Relaxed structures: amorphous Si53B19Na18Zr10 oxide

A learned potential made each cell by melting and quenching, and DFT then relaxed it at 0 K.

A cell of the glass, with its volume free (B7Na7O62Si20Zr4), relaxed in r2SCAN+rVV10:
100
Lattice="11.3431 0 0 0 11.3431 0 0 0 11.3431" pbc="T T T"
O 3.554 9.732 0.065
O 9.968 3.184 0.252
O 1.657 1.752 0.46
O 1.612 4.49 0.62
O 1.601 7.101 0.57
Si 2.46 3.107 0.732
O 5.659 8.359 0.684
O 0.888 10.442 0.937
Si 10.207 7.531 1.083
Si 6.29 4.664 1.427
Si 1.202 5.802 1.446
O 10.853 6.003 1.446
Na 11.07 1.097 1.523
O 8.639 7.45 1.474
O 5.398 5.971 1.691
O 10.899 8.704 1.944
B 0.744 9.476 1.858
Zr 9.674 4.073 1.989
O 7.735 4.726 2.147
Si 5.506 7.539 2.077
O 3.087 3.05 2.243
O 5.446 3.482 2.223
O 0.166 3.436 2.646
B 4.19 3.567 2.816
B 8.158 7.487 2.778
O 9.054 2.393 2.908
O 1.792 6.043 2.909
O 1.643 9.209 2.852
O 6.83 7.768 3.003
O 4.268 7.909 3.033
O 10.421 0.172 3.679
O 8.968 7.362 3.833
Zr 2.471 7.723 3.839
Na 7.079 3.18 3.948
Si 9.641 1.47 4.141
O 4.096 4.114 4.067
Na 10.114 9.382 4.081
Si 0.017 3.749 4.233
O 10.189 4.902 4.182
O 1.409 4.212 4.852
O 8.288 1.255 5.04
O 10.761 2.414 4.958
O 0.381 7.573 5.121
Na 0.96 0.344 5.232
Si 2.959 4.344 5.212
Zr 9.84 6.51 5.53
O 2.378 8.703 5.588
Na 7.017 8.037 5.737
B 1.037 8.614 5.768
O 3.216 5.843 5.87
O 9.289 8.509 6.23
Na 4.792 11.022 6.23
O 7.372 3.339 6.26
O 3.194 3.236 6.355
O 8.052 5.898 6.351
O 0.308 9.636 6.367
Si 7.755 1.726 6.536
O 2.718 0.259 6.641
O 5.591 5.313 6.575
Si 7.077 4.779 6.973
O 10.683 5.493 6.995
O 6.54 0.896 7.051
O 5.62 9.128 7.077
Si 4.217 5.864 7.235
Si 10.289 9.268 7.229
O 9.125 1.74 7.427
O 0.382 1.097 7.531
Si 1.965 0.717 7.93
Si 2.696 3.514 7.89
O 9.801 10.631 7.934
O 1.179 4.009 7.995
O 4.375 7.269 7.953
Si 10.25 0.838 8.141
B 5.087 8.481 8.078
O 3.638 4.78 8.323
Si 11.182 4.808 8.342
O 10.72 8.209 8.351
O 2.697 2.076 8.612
O 7.032 4.582 8.596
Na 5.849 0.077 9.01
O 10.088 3.831 9.015
O 1.813 11.062 9.209
O 5.21 8.983 9.421
O 0.137 5.931 9.471
O 5.455 2.582 9.601
Si 0.022 7.527 9.624
O 10.223 1.28 9.724
Si 6.707 3.582 9.828
O 1.558 8.054 9.799
O 7.977 2.6 10.027
Si 9.589 2.744 10.089
B 4.398 2.241 10.445
O 4.165 0.937 10.7
O 3.637 7.256 10.723
B 2.299 7.458 10.786
O 10.366 7.825 10.864
Si 4.55 8.605 10.857
O 3.702 3.276 11.032
Zr 2.373 11.276 11.055
O 6.478 4.424 11.192

A cell of the glass, with its volume free (B7Na7O62Si20Zr4), relaxed in r2SCAN+rVV10:
100
Lattice="11.1428 0 0 0 11.1428 0 0 0 11.1428" pbc="T T T"
O 10.973 0.258 0
O 6.47 4.773 0.186
O 9.089 2.093 0.345
Zr 5.06 3.411 0.329
O 1.107 7.134 0.34
O 4.335 10.094 0.327
Na 6.063 0.223 0.919
O 7.241 7.273 0.886
O 4.042 7.527 0.94
O 0.122 4.753 0.986
Si 10.065 1.033 1.117
Si 4.285 9.057 1.498
Si 0.915 6.135 1.584
B 10.22 5.117 1.849
O 9.134 11.04 1.824
O 5.658 2.132 1.902
O 0.005 1.776 2.018
O 4.357 4.201 2.106
O 9.082 4.47 2.101
Si 7.021 8.029 2.327
O 5.756 9.03 2.254
O 2.144 5.943 2.531
O 10.627 6.325 2.463
O 3.14 9.29 2.629
O 8.301 8.991 2.662
B 8.916 10.169 2.851
O 2.276 0.681 2.993
Si 5.349 3.222 3.061
Si 1.075 1.79 3.239
O 6.745 4.026 3.35
O 1.629 3.24 3.432
Si 8.35 3.849 3.414
O 6.868 6.925 3.487
O 8.751 2.316 3.611
Si 2.357 10.302 3.557
O 0.779 9.818 3.724
Zr 3.036 4.683 3.865
O 9.37 10.528 4.158
O 4.404 3.059 4.346
O 4.503 5.98 4.4
O 0.212 1.154 4.496
O 6.411 0.528 4.626
Si 10.939 10.746 4.622
O 8.836 4.752 4.735
Si 5.885 6.67 4.777
Na 10.784 6.026 4.87
O 3.028 10.329 5.05
Zr 7.958 1.275 5.191
O 1.818 5.153 5.44
O 5.651 8.112 5.469
Na 4.49 1.136 5.628
O 6.667 5.727 5.887
Si 7.817 4.587 6.039
O 7.37 3.052 6.058
O 2.909 7.843 6.16
O 11.074 10.37 6.183
Si 3.275 9.38 6.372
B 5.913 8.897 6.61
Zr 2.132 6.236 6.986
O 0.149 6.996 6.965
O 4.752 9.658 6.976
O 8.59 0.712 7.14
O 1.592 1.268 7.178
Si 0.961 10.933 7.325
O 8.611 4.983 7.407
O 6.976 8.787 7.36
O 2.22 9.926 7.506
Na 8.964 9.66 7.672
O 3.857 5.526 7.843
O 6.388 1.04 7.929
Na 5.878 6.69 7.914
B 7.745 1.288 8.019
O 3.841 1.19 8.101
B 2.483 1.766 8.237
O 2.524 3.218 8.221
B 10.977 7.272 8.247
O 5.202 3.415 8.465
O 11.138 10.902 8.637
Si 5.212 1.797 8.746
Si 3.756 4.178 8.708
Si 8.84 5.551 8.894
O 9.883 6.766 8.898
O 0.604 8.161 9.034
O 8.123 2.106 9.067
O 1.497 5.83 9.086
O 10.76 2.292 9.514
O 7.528 6.259 9.508
Na 3.542 10.368 9.464
O 1.959 1.239 9.607
Si 0.394 0.867 9.757
O 9.263 4.342 9.897
Si 1.573 7.205 9.932
O 3.106 7.787 9.883
Si 9.266 2.729 9.992
Na 1.224 3.868 10.213
O 5.283 6.92 10.18
O 3.6 4.276 10.343
O 5.314 1.672 10.354
B 4.134 7.41 10.732
Si 6.644 6.301 10.873

A cell of the glass, with its volume free (B7Na7O62Si20Zr4), relaxed in r2SCAN+rVV10:
100
Lattice="11.2572 0 0 0 11.2572 0 0 0 11.2572" pbc="T T T"
O 4.172 5.118 0.038
O 2.038 8.128 0.231
O 8.628 8.761 0.231
O 6.794 4.913 0.27
O 1.339 10.713 0.253
Si 8.401 0.694 0.7
O 10.469 6.829 0.671
Na 1.184 5.688 0.784
O 5.782 8.804 1.047
Si 5.374 4.806 1.085
Na 7.895 6.901 1.378
O 7.348 1.545 1.596
B 2.183 7.993 1.584
O 5.405 3.342 1.717
O 9.347 11.074 1.707
O 0.95 1.759 2.042
O 2.782 6.809 2.005
Zr 1.52 10.883 2.229
O 5.259 5.862 2.294
O 1.701 8.873 2.488
Si 6.4 2.384 2.574
Si 5.837 8.903 2.625
O 3.323 0.026 2.809
Si 4.035 6.642 3.036
B 0.755 2.404 3.118
O 7.273 8.263 3.107
O 5.78 10.365 3.305
Si 9.649 10.934 3.293
O 4.633 8.085 3.407
O 5.311 1.604 3.464
O 11.247 10.732 3.523
O 7.461 3.099 3.594
Si 4.642 0.173 3.738
O 9.228 1.086 3.924
O 8.996 9.632 4.022
O 0.589 3.022 4.186
B 8.049 8.653 4.174
O 3.457 5.794 4.274
Na 0.346 8.622 4.628
Si 8.298 2.172 4.668
O 7.935 7.996 5.346
O 4.193 11.256 5.275
O 7.18 1.317 5.468
O 9.274 3.023 5.614
B 3.111 5.805 5.604
O 7.18 5.26 5.866
O 1.932 5.287 6.012
O 2.333 1.742 6.055
Si 7.486 6.778 6.34
Zr 0.482 2.589 6.35
O 0.281 7.352 6.434
Si 3.66 0.943 6.502
O 10.851 4.62 6.536
O 4.058 6.215 6.498
Na 5.361 4.218 6.749
O 10.765 0.93 6.818
O 4.938 1.955 6.812
Si 6.548 1.611 6.935
Si 0.613 5.881 6.865
O 8.905 10.686 6.992
Zr 8.795 4.385 7.11
O 8.826 6.472 7.194
O 6.222 7.349 7.204
O 3.92 8.708 7.449
B 9.681 0.457 7.468
O 7.25 2.971 7.456
Si 4.657 7.292 7.571
Na 9.904 8.425 7.723
O 3.472 0.011 7.808
O 6.735 0.232 7.764
B 7.74 10.529 7.821
O 1.11 2.957 8.17
O 0.871 5.635 8.487
O 7.691 9.468 8.611
Si 3.707 9.869 8.602
O 9.253 0.909 8.708
O 9.711 3.417 8.831
O 3.068 4.353 9.005
Si 1.448 4.214 9.125
O 4.342 6.673 9.05
O 5.563 4.343 9.233
O 8.005 5.258 9.252
O 2.243 9.567 9.288
Si 9.001 2.211 9.622
B 8.06 6.673 9.564
O 9.353 7.147 9.609
O 4.918 9.799 9.641
Si 4.24 5.187 9.664
Si 6.967 4.264 10.015
O 6.968 7.26 10.018
O 7.514 2.764 10.082
Na 10.296 5.172 10.211
O 11.092 8.923 10.259
Zr 6.761 9.316 10.487
O 0.944 4.031 10.619
Si 1.36 9.346 10.6
Na 0.624 1.792 10.929
O 7.501 11.133 10.94
Si 9.914 7.977 10.961
O 9.488 1.674 11.123

A cell of the glass, with its volume free (B8Na6O61Si20Zr3), relaxed in r2SCAN+rVV10:
98
Lattice="10.9751 0 0 0 10.9751 0 0 0 10.9751" pbc="T T T"
O 8.91 2.371 0.025
O 9.003 6.671 0.085
Si 10.242 9.513 0.067
B 3.968 0.923 0.236
O 0.214 4.209 0.191
O 0.235 10.828 0.273
O 1.898 6.205 0.556
O 6.596 9.251 0.572
Si 4.28 3.539 0.79
O 4.576 10.892 0.811
O 2.677 3.611 0.875
O 4.518 7.311 0.871
Si 1.535 4.764 1.01
Si 1.7 10.901 0.989
O 7.548 0.507 1.156
O 1.83 9.283 1.406
Si 8.424 1.852 1.468
O 10.166 8.822 1.562
Na 9.79 5.921 2.104
O 9.815 1.682 2.314
O 7.409 2.769 2.307
O 4.917 3.402 2.27
Zr 5.795 10.136 2.283
O 1.976 0.625 2.442
Si 0.584 8.777 2.393
Si 4.64 7.155 2.468
O 1.14 4.812 2.626
O 6.061 6.314 2.571
O 3.398 6.312 3.049
O 0.851 7.348 3.018
O 5.532 0.951 3.133
Si 5.987 2.487 3.11
O 4.754 8.617 3.13
Si 1.836 6.086 3.384
O 7.405 9.792 3.449
B 10.018 1.343 3.616
O 0.381 9.874 3.573
Si 1.332 0.2 3.893
Si 6.97 6.254 3.887
O 8.162 5.13 3.951
O 7.867 7.575 4.123
O 0.309 1.446 4.203
O 8.988 0.875 4.347
B 7.952 8.927 4.279
O 6.155 2.915 4.664
O 1.752 5.902 4.959
O 5.897 5.978 5.066
O 2.214 10.65 5.137
O 10.336 5.725 5.245
Si 8.904 5.042 5.449
O 8.66 9.36 5.413
Si 8.871 10.967 5.71
B 0.659 6.155 5.845
Na 0.374 3.193 5.923
O 8.783 3.515 5.981
O 0.638 7.607 6.246
Zr 6.931 2.611 6.44
O 10.27 0.055 6.519
O 7.588 0.578 6.458
O 8.02 5.999 6.49
Zr 1.735 9.198 6.529
Si 6.39 5.766 6.602
O 0.826 5.269 6.991
Na 9.418 7.737 7.023
O 6.136 4.309 7.192
O 3.395 8.391 7.328
Na 5.826 10.215 7.305
O 5.587 6.939 7.38
O 1.181 1.82 7.459
O 3.124 5.713 7.509
Si 0.219 0.625 7.785
B 1.889 5.178 7.807
O 5.677 1.557 7.891
Si 4.039 6.994 7.871
O 1.056 10.195 8.079
O 7.747 2.224 8.704
B 6.655 1.33 8.787
O 10.092 1.011 8.944
O 9.978 3.633 8.942
Na 2.78 2.364 8.96
O 1.649 4.464 8.977
O 8.588 7.471 9.09
O 10.649 6.143 9.286
Si 9.236 2.289 9.423
O 4.142 7.011 9.478
O 6.682 0.193 9.575
Si 0.102 4.64 9.595
B 9.873 7.16 9.881
O 10.748 8.32 10.083
B 7.949 6.908 10.181
O 6.642 6.572 10.296
O 8.872 10.044 10.424
Na 2.218 7.969 10.455
Si 5.09 6.389 10.66
O 2.61 0.709 10.862
O 4.528 2.16 10.889
O 4.868 4.799 10.93
Si 7.389 10.436 10.86

A cell of the glass, with its volume free (B7Na7O62Si20Zr4), relaxed in r2SCAN+rVV10:
100
Lattice="11.1725 0 0 0 11.1725 0 0 0 11.1725" pbc="T T T"
O 9.27 8.153 -0.001
Si 10.259 2.646 0.148
Si 7.799 7.432 0.063
O 2.175 1.641 0.298
O 4.717 2.174 0.514
O 7.112 3.561 0.512
O 0.353 10.126 0.469
B 6.034 4.411 0.719
Si 5.185 8.779 0.832
O 9.051 1.94 0.892
Si 5.139 0.564 1.096
O 6.745 0.919 1.181
O 2.519 7.172 1.17
O 0.187 2.958 1.287
Si 7.554 2.268 1.401
O 7.58 6.548 1.406
Si 1.406 1.956 1.676
O 5.287 10.133 1.705
O 5.528 4.715 1.919
O 5.048 7.59 1.924
Si 0.809 10.16 2.02
O 2.258 9.399 2.105
Na 3.093 5.171 2.189
B 2.416 8.014 2.244
O 0.967 0.582 2.375
O 4.417 0.961 2.596
O 2.409 2.806 2.643
Na 9.509 7.545 2.686
O 7.546 2.689 2.966
Zr 6.114 6.374 2.952
O 10.988 9.407 3.052
Si 3.644 2.066 3.454
O 2.439 7.502 3.51
O 4.596 3.271 3.933
O 7.662 7.242 4.06
Na 5.139 10.39 4.055
O 4.354 5.623 4.261
Si 7.328 2.908 4.525
O 5.34 7.965 4.555
O 3.038 1.287 4.707
B 4.345 4.366 4.742
O 6.945 4.46 4.841
O 10.46 7.238 5.024
Zr 0.064 9.19 5.113
O 0.804 11.083 5.182
Zr 3.346 7.74 5.284
Si 6.783 7.816 5.29
O 6.448 1.718 5.358
O 8.617 2.288 5.407
Si 1.843 0.954 5.754
O 7.157 9.284 5.853
B 7.708 1.396 5.957
O 0.267 4.962 6.002
O 1.624 8.436 6.05
O 3.991 9.629 6.012
O 4.03 4.046 6.059
O 1.148 2.37 6.177
O 8.935 5.365 6.188
Si 10.323 6.17 6.218
O 9.717 9.737 6.284
Si 7.363 5.123 6.371
O 6.685 6.646 6.446
Si 8.255 9.997 6.843
O 7.872 0.416 6.86
Si 0.729 3.724 6.936
O 3.311 6.494 6.879
O 2.711 0.303 6.985
B 3.645 10.462 7.012
Si 3.423 4.951 7.27
Na 5.279 2.587 7.515
O 6.957 4.092 7.476
O 2.013 4.308 7.748
O 10.429 6.871 7.712
O 10.735 3.437 8.027
Na 1.529 7.4 8.15
O 8.065 9.323 8.3
O 4.321 10.393 8.257
O 4.404 4.715 8.527
Na 5.858 8.579 8.935
Zr 9.46 8.087 9.088
O 10.985 9.382 9.169
O 3.598 1.676 9.3
B 10.525 3.087 9.292
Si 3.635 0.016 9.532
Na 7.657 4.576 9.535
O 7.847 6.794 9.718
O 2.137 10.655 9.731
O 10.865 1.908 9.956
Si 4.09 5.131 10.066
O 3.312 6.501 10.12
Si 0.995 9.617 10.239
O 9.873 3.899 10.274
O 1.683 8.152 10.322
O 3.123 3.985 10.717
O 5.562 5.017 10.736
Si 3.424 2.397 10.772
O 4.657 11.076 10.777
B 2.87 7.632 10.967
O 3.959 8.601 10.966
O 6.568 8.539 11.159

A cell of the glass, with its volume free (B7Na7O62Si20Zr4), relaxed in r2SCAN+rVV10:
100
Lattice="11.2119 0 0 0 11.2119 0 0 0 11.2119" pbc="T T T"
O 11.083 4.147 0.003
O 3.828 1.695 0.084
O 4.977 10.513 0.096
Zr 6.887 11.129 0.127
O 8.743 7.262 0.191
Si 3.308 3.227 0.282
O 4.441 4.185 0.823
O 2.382 10.827 0.804
O 6.736 1.782 0.878
O 2 3.277 1.27
Na 5.152 8.617 1.285
Si 0.41 3.557 1.445
O 10.821 2.14 1.566
Si 8.564 7.386 1.781
O 8.987 0.244 1.893
O 6.795 10.121 1.944
O 6.922 7.192 2.03
B 6.479 2.397 2.053
O 7.2 3.547 2.315
O 9.064 8.837 2.319
Si 10.321 0.97 2.565
Si 8.233 10.189 2.644
O 0.218 10.992 2.562
O 0.162 4.528 2.696
O 9.282 6.297 2.692
O 3.548 9.331 2.75
O 5.538 1.974 2.943
Na 3.962 4.856 2.92
Zr 2.173 10.874 2.897
O 3.052 1.379 3.26
B 7.439 4.265 3.464
Si 6.403 6.838 3.534
O 4.826 7.209 3.57
O 6.501 5.246 3.794
O 9.992 1.519 4.021
Si 4.392 1.768 4.036
Si 3.738 8.364 4.008
O 8.553 4.04 4.193
Zr 10.25 5.377 4.207
O 2.365 7.527 4.225
O 8.185 10.488 4.211
O 7.193 7.769 4.564
O 4.203 3.127 4.947
O 2.141 10.403 4.905
O 2.787 5.124 5.002
O 4.769 0.669 5.17
O 7.122 1.802 5.225
O 10.752 3.726 5.367
Si 2.039 6.513 5.434
O 4.08 9.114 5.412
O 0.475 6.283 5.495
Zr 9.023 2.32 5.607
O 1.704 2.723 5.616
O 9.154 6.398 5.695
Si 2.958 3.721 5.789
B 3.031 9.969 5.821
Si 8.221 10.455 5.815
Si 8.085 7.537 5.911
B 0.413 2.908 5.958
Si 6.087 0.934 6.083
O 8.764 8.987 6.253
O 6.69 10.649 6.404
O 9.123 0.388 6.486
O 2.787 6.995 6.809
O 10.984 2.211 6.986
O 8.299 3.641 7.012
O 7.002 7.212 7.047
O 2.977 10.223 7.174
O 3.022 4.021 7.387
O 5.749 1.667 7.493
Na 10.518 6.422 7.636
B 3.458 6.695 7.968
Na 10.127 9.781 7.992
O 1.514 1.08 8.064
B 0.372 1.763 8.166
O 4.767 7.013 8.199
Na 5.187 10.029 8.275
Si 6.367 6.786 8.442
Si 2.073 10.787 8.435
Si 7.879 4.001 8.484
B 6.443 1.627 8.7
O 0.642 4.526 8.681
Si 2.298 4.515 8.781
O 6.859 5.265 8.784
O 9.367 7.902 8.908
O 2.777 6.049 8.973
O 0.877 9.922 8.974
O 7.05 2.779 9.199
O 10.999 2.172 9.349
O 6.522 0.483 9.383
O 9.257 4.276 9.352
O 3.295 11.014 9.493
Si 10.762 3.769 9.693
O 6.783 7.777 9.658
O 2.735 3.596 9.989
Si 8.372 8.199 10.089
O 8.239 9.751 10.605
Si 3.584 0.115 11.066
Na 6.487 4.061 11.186
Na 0.292 10.206 11.166
